Relaxed structures from a DFT study of interstitial B in C (Fd-3m)

They can include metastable forms, forms that only their symmetry keeps from distorting, and reference structures, such as a clean host or a free molecule. Many lattices were held, and may come from another functional. Learned potentials proposed many of the starting structures, and made any amorphous part.

A supercell with the defect (1 B and 96 C atoms, charge +1), relaxed in r2SCAN:
97
Lattice="-7.1196 3.5598 3.5598 -7.1196 -5.3397 1.7799 0 1.7799 8.8994" pbc="T T T"
C -2.212 -0.461 1.345
C -4.002 -2.206 1.359
C -6.671 -4.893 2.222
C -4.897 -3.114 2.229
C -3.118 -1.332 2.24
C -4.899 0.424 2.242
C -1.336 0.446 2.224
C -7.568 -4.003 3.11
C -5.787 -2.225 3.111
C -7.554 -0.435 3.118
C -4 -0.441 3.113
C -5.775 1.337 3.113
C -2.221 1.341 3.107
C -10.241 -3.108 3.999
C -6.686 -3.115 3.998
C -8.447 -1.327 4.017
C -4.903 -1.307 3.982
C -3.116 0.449 3.992
C -6.674 0.454 4.006
C -8.442 2.226 4.009
C -4.894 2.227 3.999
C -11.12 -2.22 4.891
C -7.565 -2.216 4.897
C -4.006 -2.163 4.851
C -9.342 -0.433 4.906
C -5.79 -0.431 4.888
C -2.215 -0.427 4.885
C -7.562 1.337 4.897
C -4.003 1.321 4.873
C -5.784 3.115 4.892
C -3.115 2.185 5.749
C -8.454 -3.111 5.779
C -10.234 -1.333 5.786
C -6.708 -1.298 5.785
C -3.102 -1.293 5.775
C -4.901 0.444 5.775
C -1.324 0.45 5.78
C -8.464 0.455 5.793
C -6.679 2.224 5.783
C -7.559 -4.001 6.669
C -9.346 -2.231 6.669
C -5.83 -2.153 6.671
C -11.126 -0.448 6.676
C -7.587 -0.432 6.679
C -4.003 -0.427 6.672
C -9.349 1.336 6.682
C -5.799 1.314 6.665
C -2.214 1.322 6.666
C -7.565 3.114 6.672
C -6.67 -3.108 7.55
C -4.917 2.172 7.547
C -12.011 -1.344 7.561
C -8.466 -1.34 7.568
C -4.906 -1.291 7.579
C -10.251 0.444 7.57
C -6.696 0.442 7.568
C -3.11 0.446 7.565
C -8.463 2.224 7.566
C -6.68 3.997 7.568
C -11.133 -2.317 8.394
C -12.909 -0.441 8.449
C -5.842 3.027 8.443
C -7.558 -2.228 8.454
C -9.368 -0.46 8.472
C -5.795 -0.43 8.462
C -7.59 1.317 8.456
C -4.005 1.315 8.456
C -8.425 -3.147 9.34
C -10.204 -1.529 9.281
C -6.679 -1.335 9.345
C -12.111 0.607 9.256
C -6.709 2.188 9.347
C -8.473 0.439 9.361
C -4.902 0.444 9.355
C -3.1 2.179 9.359
C -4.956 3.827 9.371
C -9.299 -2.303 10.241
C -5.781 -2.223 10.232
C -11.134 -1.077 10.215
C -7.57 -0.449 10.235
C -5.792 1.323 10.239
C -9.285 1.417 10.246
C -7.542 3.132 10.232
B -11.096 0.241 10.26
C -3.99 3.047 10.271
C -8.463 -1.335 11.117
C -6.682 0.44 11.128
C -8.416 2.271 11.13
C -6.651 4.01 11.117
C -10.125 0.649 11.243
C -12.878 -0.442 11.993
C -9.336 -0.42 12.021
C -9.329 3.134 12.025
C -7.538 4.884 12.011
C -11.108 1.425 12.077
C -11.997 0.458 12.9
C -10.231 2.274 12.948

A supercell with the defect (1 B and 96 C atoms, charge +1), relaxed in HSE06:
97
Lattice="-7.1196 3.5598 3.5598 -7.1196 -5.3397 1.7799 0 1.7799 8.8994" pbc="T T T"
C -2.212 -0.461 1.345
C -4.003 -2.205 1.36
C -6.671 -4.893 2.221
C -4.897 -3.114 2.229
C -3.118 -1.331 2.24
C -4.899 0.424 2.241
C -1.336 0.446 2.224
C -7.568 -4.003 3.11
C -5.787 -2.225 3.112
C -7.554 -0.435 3.118
C -4.001 -0.44 3.113
C -5.775 1.337 3.113
C -2.221 1.341 3.107
C -10.24 -3.108 3.999
C -6.685 -3.115 3.998
C -8.446 -1.327 4.017
C -4.903 -1.307 3.982
C -3.115 0.448 3.992
C -6.674 0.454 4.006
C -8.442 2.227 4.009
C -4.893 2.227 3.999
C -11.12 -2.22 4.891
C -7.564 -2.216 4.898
C -4.007 -2.163 4.851
C -9.343 -0.433 4.906
C -5.79 -0.432 4.888
C -2.216 -0.427 4.885
C -7.563 1.337 4.897
C -4.003 1.321 4.873
C -5.785 3.114 4.892
C -3.114 2.184 5.748
C -8.454 -3.111 5.779
C -10.234 -1.333 5.785
C -6.707 -1.298 5.785
C -3.103 -1.295 5.776
C -4.901 0.444 5.775
C -1.325 0.449 5.78
C -8.464 0.455 5.793
C -6.679 2.224 5.783
C -7.56 -4.001 6.669
C -9.346 -2.231 6.669
C -5.83 -2.154 6.671
C -11.126 -0.448 6.675
C -7.587 -0.432 6.679
C -4.003 -0.428 6.672
C -9.35 1.336 6.682
C -5.799 1.314 6.665
C -2.214 1.322 6.666
C -7.566 3.113 6.672
C -6.67 -3.108 7.55
C -4.916 2.173 7.547
C -12.012 -1.344 7.561
C -8.465 -1.339 7.568
C -4.905 -1.293 7.578
C -10.251 0.444 7.57
C -6.696 0.442 7.567
C -3.109 0.446 7.565
C -8.463 2.224 7.566
C -6.68 3.997 7.568
C -11.134 -2.316 8.394
C -12.909 -0.442 8.449
C -5.842 3.028 8.443
C -7.558 -2.229 8.454
C -9.369 -0.46 8.471
C -5.795 -0.431 8.462
C -7.59 1.317 8.456
C -4.005 1.315 8.456
C -8.425 -3.147 9.34
C -10.201 -1.528 9.278
C -6.678 -1.335 9.345
C -12.113 0.605 9.254
C -6.709 2.187 9.347
C -8.473 0.439 9.361
C -4.902 0.444 9.355
C -3.101 2.18 9.358
C -4.959 3.828 9.374
C -9.3 -2.302 10.241
C -5.782 -2.223 10.232
C -11.135 -1.078 10.215
C -7.57 -0.449 10.235
C -5.792 1.323 10.239
C -9.285 1.418 10.247
C -7.542 3.132 10.232
B -11.094 0.244 10.261
C -3.991 3.048 10.27
C -8.463 -1.335 11.117
C -6.681 0.44 11.128
C -8.415 2.272 11.131
C -6.65 4.01 11.117
C -10.121 0.65 11.247
C -12.879 -0.442 11.993
C -9.335 -0.42 12.022
C -9.33 3.134 12.025
C -7.539 4.884 12.011
C -11.108 1.425 12.077
C -11.996 0.458 12.9
C -10.23 2.275 12.948

A supercell with the defect (1 B and 96 C atoms, charge +1), relaxed in PBEsol:
97
Lattice="-7.1196 3.5598 3.5598 -7.1196 -5.3397 1.7799 0 1.7799 8.8994" pbc="T T T"
C -2.212 -0.461 1.345
C -4.003 -2.205 1.36
C -6.671 -4.893 2.222
C -4.898 -3.114 2.229
C -3.118 -1.331 2.24
C -4.9 0.424 2.241
C -1.336 0.446 2.224
C -7.569 -4.003 3.109
C -5.788 -2.226 3.111
C -7.554 -0.436 3.118
C -4 -0.44 3.113
C -5.775 1.337 3.113
C -2.221 1.341 3.107
C -10.24 -3.108 3.999
C -6.687 -3.116 3.997
C -8.445 -1.328 4.018
C -4.904 -1.307 3.982
C -3.115 0.448 3.992
C -6.674 0.454 4.006
C -8.442 2.227 4.01
C -4.894 2.226 3.999
C -11.12 -2.22 4.892
C -7.564 -2.217 4.898
C -4.005 -2.165 4.851
C -9.342 -0.434 4.906
C -5.79 -0.432 4.888
C -2.215 -0.428 4.885
C -7.562 1.336 4.897
C -4.003 1.32 4.873
C -5.785 3.114 4.892
C -3.114 2.184 5.748
C -8.454 -3.111 5.78
C -10.234 -1.333 5.786
C -6.708 -1.298 5.785
C -3.102 -1.296 5.776
C -4.901 0.443 5.775
C -1.324 0.449 5.78
C -8.464 0.455 5.793
C -6.679 2.224 5.783
C -7.559 -4.002 6.669
C -9.345 -2.231 6.669
C -5.83 -2.156 6.672
C -11.126 -0.449 6.675
C -7.587 -0.433 6.68
C -4.002 -0.429 6.673
C -9.349 1.336 6.682
C -5.798 1.314 6.665
C -2.214 1.322 6.666
C -7.565 3.113 6.672
C -4.916 2.174 7.548
C -6.67 -3.108 7.551
C -12.012 -1.345 7.561
C -8.465 -1.34 7.568
C -4.905 -1.294 7.579
C -10.25 0.443 7.569
C -6.696 0.441 7.568
C -3.11 0.446 7.565
C -8.463 2.224 7.566
C -6.681 3.996 7.568
C -11.134 -2.316 8.393
C -12.911 -0.444 8.447
C -5.842 3.028 8.443
C -7.558 -2.229 8.454
C -9.368 -0.46 8.471
C -5.795 -0.431 8.462
C -7.59 1.317 8.456
C -4.005 1.316 8.456
C -12.119 0.603 9.248
C -8.426 -3.147 9.339
C -10.201 -1.526 9.277
C -6.679 -1.335 9.345
C -6.71 2.187 9.348
C -8.473 0.439 9.36
C -4.902 0.444 9.355
C -3.102 2.181 9.357
C -4.96 3.831 9.374
C -9.3 -2.302 10.241
C -5.782 -2.223 10.232
C -11.137 -1.072 10.212
C -7.57 -0.449 10.235
C -5.792 1.323 10.239
C -9.283 1.417 10.246
C -7.542 3.132 10.232
B -11.093 0.256 10.26
C -3.99 3.049 10.27
C -8.464 -1.335 11.116
C -6.682 0.44 11.128
C -8.415 2.272 11.131
C -6.651 4.011 11.118
C -10.116 0.65 11.252
C -12.879 -0.441 11.994
C -9.334 -0.422 12.023
C -9.33 3.135 12.025
C -7.539 4.884 12.011
C -11.109 1.424 12.079
C -11.997 0.457 12.901
C -10.23 2.275 12.949

A supercell with the defect (1 B and 96 C atoms, charge +1), relaxed in RPBE:
97
Lattice="-7.1196 3.5598 3.5598 -7.1196 -5.3397 1.7799 0 1.7799 8.8994" pbc="T T T"
C -2.212 -0.461 1.345
C -4.003 -2.205 1.36
C -6.671 -4.893 2.222
C -4.898 -3.114 2.229
C -3.118 -1.332 2.24
C -4.9 0.424 2.242
C -1.336 0.446 2.224
C -7.568 -4.003 3.109
C -5.788 -2.225 3.111
C -7.554 -0.436 3.118
C -4 -0.441 3.113
C -5.775 1.337 3.113
C -2.221 1.341 3.107
C -10.24 -3.108 3.999
C -6.686 -3.116 3.997
C -8.446 -1.328 4.017
C -4.904 -1.307 3.982
C -3.115 0.448 3.992
C -6.674 0.454 4.006
C -8.442 2.227 4.01
C -4.894 2.226 3.999
C -11.12 -2.221 4.891
C -7.564 -2.217 4.897
C -4.005 -2.165 4.85
C -9.342 -0.434 4.906
C -5.79 -0.432 4.888
C -2.215 -0.428 4.885
C -7.563 1.336 4.897
C -4.003 1.321 4.873
C -5.784 3.114 4.892
C -3.114 2.184 5.748
C -8.454 -3.111 5.78
C -10.234 -1.333 5.786
C -6.708 -1.298 5.785
C -3.102 -1.296 5.776
C -4.901 0.443 5.775
C -1.324 0.449 5.78
C -8.464 0.455 5.793
C -6.678 2.224 5.783
C -7.559 -4.001 6.669
C -9.345 -2.231 6.669
C -5.831 -2.155 6.672
C -11.126 -0.449 6.675
C -7.587 -0.432 6.68
C -4.002 -0.429 6.672
C -9.349 1.336 6.682
C -5.798 1.314 6.665
C -2.214 1.322 6.666
C -7.565 3.113 6.672
C -4.916 2.174 7.548
C -6.67 -3.108 7.55
C -12.012 -1.344 7.561
C -8.465 -1.34 7.568
C -4.905 -1.294 7.579
C -10.25 0.443 7.57
C -6.696 0.441 7.568
C -3.11 0.445 7.565
C -8.463 2.224 7.566
C -6.68 3.997 7.568
C -11.134 -2.315 8.393
C -12.91 -0.443 8.447
C -5.842 3.029 8.443
C -7.558 -2.229 8.454
C -9.368 -0.459 8.471
C -5.795 -0.431 8.462
C -7.59 1.317 8.456
C -4.005 1.316 8.456
C -12.118 0.605 9.249
C -8.425 -3.147 9.339
C -10.2 -1.526 9.278
C -6.679 -1.335 9.345
C -6.709 2.187 9.348
C -8.473 0.439 9.36
C -4.902 0.444 9.355
C -3.101 2.181 9.358
C -4.959 3.831 9.375
C -9.299 -2.302 10.241
C -5.782 -2.223 10.232
C -11.136 -1.072 10.214
C -7.571 -0.449 10.235
C -5.792 1.323 10.239
C -9.284 1.416 10.245
C -7.542 3.132 10.232
B -11.095 0.254 10.258
C -3.99 3.049 10.271
C -8.464 -1.335 11.117
C -6.682 0.44 11.128
C -8.415 2.272 11.131
C -6.651 4.011 11.118
C -10.118 0.649 11.25
C -12.878 -0.441 11.994
C -9.335 -0.422 12.022
C -9.33 3.134 12.025
C -7.538 4.884 12.011
C -11.109 1.424 12.078
C -11.997 0.457 12.9
C -10.23 2.275 12.949
